Relaxed surfaces of RhSi (Pnma)

Miller indices refer to the conventional cell with roughly a = 5.5 Å, b = 3.1 Å, c = 6.4 Å. A slab's termination, or an adsorbate's site, needn't be the most stable one. Unless it was free, the lattice is the bulk crystal's, which may come from another functional.

A (011) slab (16 Rh and 16 Si atoms), relaxed in r2SCAN:
32
Lattice="5.5447 0 0 0 7.0872 0 0 0 24.3853" pbc="T T F"
Si 3.793 0.773 7.459
Si 4.524 4.317 7.459
Rh 0.019 2.258 7.958
Rh 2.753 5.802 7.958
Rh 2.853 2.815 8.214
Rh 5.464 6.359 8.214
Si 1.692 0.752 8.79
Si 1.08 4.296 8.79
Si 4.525 2.866 9.972
Si 3.792 6.409 9.972
Rh 0.016 0.808 10.732
Rh 2.756 4.352 10.732
Rh 2.791 1.349 10.926
Rh 5.526 4.892 10.926
Si 1.031 2.841 11.64
Si 1.741 6.385 11.64
Si 4.514 1.554 12.745
Si 3.804 5.098 12.745
Rh 2.754 3.047 13.46
Rh 0.018 6.59 13.46
Rh 2.789 0.043 13.653
Rh 5.528 3.587 13.653
Si 1.02 1.53 14.414
Si 1.753 5.073 14.414
Si 4.464 0.099 15.595
Si 3.853 3.643 15.595
Rh 2.691 1.58 16.171
Rh 0.081 5.124 16.171
Rh 5.526 2.137 16.428
Rh 2.791 5.681 16.428
Si 1.02 0.079 16.926
Si 1.752 3.622 16.926

A (010) slab (16 Rh and 16 Si atoms), relaxed in r2SCAN:
32
Lattice="5.5447 0 0 0 6.3788 0 0 0 25.1499" pbc="T T F"
Si 1.72 0.235 7.28
Si 4.492 2.955 7.28
Rh 2.689 4.504 7.323
Rh 5.461 5.064 7.323
Rh 0.014 1.315 8.647
Rh 2.786 1.875 8.647
Si 1.032 3.554 8.679
Si 3.804 6.014 8.679
Si 1.743 0.372 10.262
Si 4.515 2.817 10.262
Rh 2.747 4.466 10.277
Rh 5.519 5.102 10.277
Rh 0.011 1.3 11.821
Rh 2.783 1.889 11.821
Si 1.017 3.546 11.781
Si 3.79 6.022 11.781
Rh 2.762 4.49 13.329
Rh 5.534 5.078 13.329
Si 1.755 0.356 13.369
Si 4.527 2.833 13.369
Rh 0.026 1.277 14.873
Rh 2.798 1.912 14.873
Si 1.029 3.561 14.888
Si 3.802 6.007 14.888
Si 1.741 0.364 16.47
Si 4.513 2.825 16.47
Rh 2.759 4.504 16.503
Rh 5.531 5.064 16.503
Rh 0.084 1.315 17.826
Rh 2.856 1.875 17.826
Si 1.052 3.424 17.87
Si 3.825 6.144 17.87
